Relaxed structures: Fm-3m CaO(100) on Fd-3m Ge(110)

6 cells of CaO(100) on 3 of Ge(110), with [011] along [1-1-2]; the film is strained by +2.2% and −3.6% in the plane and +0.5% along its normal. The learned potential PET-MAD placed the film on the substrate, for up to three pairs of terminations. DFT then relaxed up to 6 Å on each side of the interface, with the rest of the substrate held and the rest of the film rigid, and the same atoms of each slab alone.

The interface (48 Ca, 66 Ge, 6 H and 48 O atoms), relaxed in r2SCAN+rVV10:
168
Lattice="4.0008 5.658 0 -8.0016 5.658 0 0 0 56" pbc="T T F"
H 0.011 1.942 7.569
H -6 5.136 7.565
H -1.999 5.136 7.565
H 2.002 5.136 7.565
H -3.99 7.6 7.569
H 0.011 7.6 7.569
Ge -3.997 2.852 8.811
Ge 0.004 2.852 8.811
Ge -1.997 4.229 8.81
Ge 2.004 4.229 8.81
Ge -3.997 8.509 8.811
Ge -1.997 9.887 8.81
Ge 0.004 1.418 10.782
Ge -5.998 5.659 10.782
Ge -1.997 5.659 10.782
Ge 2.004 5.659 10.782
Ge -3.997 7.076 10.782
Ge 0.004 7.076 10.782
Ge -3.999 2.829 12.784
Ge 0.002 2.829 12.784
Ge -5.999 4.246 12.784
Ge -1.998 4.246 12.784
Ge 2.003 4.246 12.784
Ge -3.999 8.487 12.784
Ge 0 1.415 14.785
Ge -6.001 5.658 14.785
Ge -2 5.658 14.785
Ge 2 5.658 14.785
Ge -4.001 7.072 14.785
Ge 0 7.072 14.785
Ge -4.001 2.829 16.785
Ge 0 2.829 16.785
Ge -6.001 4.244 16.785
Ge -2 4.244 16.785
Ge 2 4.244 16.785
Ge -4.001 8.487 16.785
Ge 0 1.415 18.786
Ge -6.001 5.658 18.786
Ge -2 5.658 18.786
Ge 2 5.658 18.786
Ge -4.001 7.072 18.786
Ge 0 7.072 18.786
Ge -4.001 2.829 20.786
Ge 0 2.829 20.786
Ge -6.001 4.244 20.786
Ge -2 4.244 20.786
Ge 2 4.244 20.786
Ge -4.001 8.487 20.786
Ge 0 1.415 22.787
Ge -6.001 5.658 22.787
Ge -2 5.658 22.787
Ge 2 5.658 22.787
Ge -4.001 7.072 22.787
Ge 0 7.072 22.787
Ge -2.002 4.247 24.777
Ge 1.995 4.244 24.791
Ge -4.01 8.497 24.75
Ge 0 8.476 24.806
Ge -2.011 9.889 24.763
Ge -0.013 2.81 24.857
Ge -4.062 7.085 26.714
Ge -5.999 5.625 26.751
Ge -2.056 5.642 26.769
Ge 2.014 5.652 26.827
Ge -0.019 7.03 26.845
Ge 0.022 1.409 26.926
Ge -4.022 3.271 28.368
Ge 2.176 3.851 28.473
Ge -6.111 4.375 28.858
Ge -3.813 8.204 28.914
Ge -0.051 2.938 29.03
Ge -2.058 4.574 29.034
O 0.059 2.356 30.812
Ca -7.506 5.615 31.498
Ca -2.302 1.921 31.584
Ca -0.245 4.875 31.613
Ca -2.914 6.644 31.595
Ca -5.468 8.513 31.597
Ca -4.893 3.845 31.698
O 2.101 5.219 31.655
O -0.545 7.132 31.74
O -2.532 4.232 31.827
O -5.249 6.207 31.829
O -3.227 9.014 31.828
O -2.18 1.924 34.005
O -0.204 4.727 34.004
Ca 2.125 5.232 34.002
O -7.578 5.756 34.018
O -5.612 8.538 34.028
Ca 0.108 2.399 34.148
O -4.895 3.81 34.09
Ca -2.56 4.297 34.064
Ca -5.225 6.18 34.062
O -2.879 6.653 34.075
Ca -0.568 7.127 34.056
Ca -3.226 9.006 34.071
Ca -2.225 1.934 36.453
O 0.109 2.405 36.453
Ca -4.892 3.82 36.453
O -2.558 4.291 36.453
Ca -0.224 4.763 36.453
O 2.11 5.234 36.453
Ca -7.559 5.706 36.453
O -5.225 6.177 36.453
Ca -2.891 6.649 36.453
O -0.558 7.12 36.453
Ca -5.559 8.535 36.453
O -3.225 9.006 36.453
O -2.225 1.934 38.861
Ca 0.109 2.405 38.861
O -4.892 3.82 38.861
Ca -2.558 4.291 38.861
O -0.224 4.763 38.861
Ca 2.11 5.234 38.861
O -7.559 5.706 38.861
Ca -5.225 6.177 38.861
O -2.891 6.649 38.861
Ca -0.558 7.12 38.861
O -5.559 8.535 38.861
Ca -3.225 9.006 38.861
Ca -2.225 1.934 41.269
O 0.109 2.405 41.269
Ca -4.892 3.82 41.269
O -2.558 4.291 41.269
Ca -0.224 4.763 41.269
O 2.11 5.234 41.269
Ca -7.559 5.706 41.269
O -5.225 6.177 41.269
Ca -2.891 6.649 41.269
O -0.558 7.12 41.269
Ca -5.559 8.535 41.269
O -3.225 9.006 41.269
O -2.225 1.934 43.677
Ca 0.109 2.405 43.677
O -4.892 3.82 43.677
Ca -2.558 4.291 43.677
O -0.224 4.763 43.677
Ca 2.11 5.234 43.677
O -7.559 5.706 43.677
Ca -5.225 6.177 43.677
O -2.891 6.649 43.677
Ca -0.558 7.12 43.677
O -5.559 8.535 43.677
Ca -3.225 9.006 43.677
Ca -2.224 1.934 46.073
O 0.109 2.405 46.061
Ca -4.891 3.82 46.073
O -2.559 4.292 46.061
Ca -0.223 4.763 46.073
O 2.109 5.234 46.061
Ca -7.558 5.706 46.073
O -5.226 6.178 46.061
Ca -2.89 6.649 46.073
O -0.558 7.12 46.061
Ca -5.558 8.535 46.073
O -3.226 9.007 46.061
O -2.225 1.932 48.412
Ca 0.11 2.404 48.446
O -4.892 3.818 48.412
Ca -2.558 4.29 48.446
O -0.224 4.761 48.412
Ca 2.11 5.233 48.446
O -7.559 5.704 48.412
Ca -5.225 6.176 48.446
O -2.892 6.647 48.412
Ca -0.557 7.119 48.446
O -5.559 8.533 48.412
Ca -3.224 9.005 48.446

The strained slab of Fm-3m CaO(100) alone (48 Ca and 48 O atoms), relaxed in r2SCAN+rVV10:
96
Lattice="4.0008 5.658 0 -8.0016 5.658 0 0 0 30.24" pbc="T T F"
Ca -2.246 1.917 6.749
Ca -4.914 3.803 6.749
Ca -0.246 4.746 6.749
Ca -7.581 5.689 6.749
Ca -2.913 6.632 6.749
Ca -5.58 8.518 6.749
O 0.087 2.389 6.771
O -2.58 4.275 6.771
O 2.088 5.218 6.771
O -5.247 6.161 6.771
O -0.58 7.104 6.771
O -3.247 8.99 6.771
O -2.247 1.917 9.106
Ca 0.087 2.389 9.116
O -4.914 3.804 9.106
Ca -2.58 4.275 9.116
O -0.246 4.747 9.106
Ca 2.088 5.218 9.116
O -7.581 5.689 9.106
Ca -5.247 6.161 9.116
O -2.913 6.633 9.106
Ca -0.579 7.104 9.116
O -5.581 8.518 9.106
Ca -3.247 8.99 9.116
Ca -2.247 1.918 11.509
O 0.087 2.389 11.509
Ca -4.914 3.804 11.509
O -2.58 4.275 11.509
Ca -0.246 4.747 11.509
O 2.088 5.218 11.509
Ca -7.581 5.69 11.509
O -5.247 6.161 11.509
Ca -2.913 6.633 11.509
O -0.58 7.104 11.509
Ca -5.58 8.519 11.509
O -3.247 8.99 11.509
O -2.247 1.918 13.917
Ca 0.087 2.389 13.917
O -4.914 3.804 13.917
Ca -2.58 4.275 13.917
O -0.246 4.747 13.917
Ca 2.088 5.218 13.917
O -7.581 5.69 13.917
Ca -5.247 6.161 13.917
O -2.913 6.633 13.917
Ca -0.58 7.104 13.917
O -5.58 8.519 13.917
Ca -3.247 8.99 13.917
Ca -2.247 1.918 16.324
O 0.087 2.389 16.324
Ca -4.914 3.804 16.324
O -2.58 4.275 16.324
Ca -0.246 4.747 16.324
O 2.088 5.218 16.324
Ca -7.581 5.69 16.324
O -5.247 6.161 16.324
Ca -2.913 6.633 16.324
O -0.58 7.104 16.324
Ca -5.58 8.519 16.324
O -3.247 8.99 16.324
O -2.247 1.918 18.732
Ca 0.087 2.389 18.732
O -4.914 3.804 18.732
Ca -2.58 4.275 18.732
O -0.246 4.747 18.732
Ca 2.088 5.218 18.732
O -7.581 5.69 18.732
Ca -5.247 6.161 18.732
O -2.913 6.633 18.732
Ca -0.58 7.104 18.732
O -5.58 8.519 18.732
Ca -3.247 8.99 18.732
Ca -2.246 1.918 21.128
O 0.087 2.389 21.117
Ca -4.913 3.804 21.128
O -2.581 4.276 21.117
Ca -0.245 4.747 21.128
O 2.087 5.218 21.117
Ca -7.58 5.69 21.128
O -5.248 6.162 21.117
Ca -2.912 6.633 21.128
O -0.58 7.104 21.117
Ca -5.58 8.519 21.128
O -3.247 8.991 21.117
O -2.247 1.916 23.468
Ca 0.088 2.388 23.502
O -4.914 3.802 23.468
Ca -2.579 4.274 23.502
O -0.246 4.745 23.468
Ca 2.088 5.217 23.502
O -7.581 5.688 23.468
Ca -5.247 6.16 23.502
O -2.914 6.631 23.468
Ca -0.579 7.103 23.502
O -5.581 8.517 23.468
Ca -3.246 8.989 23.502
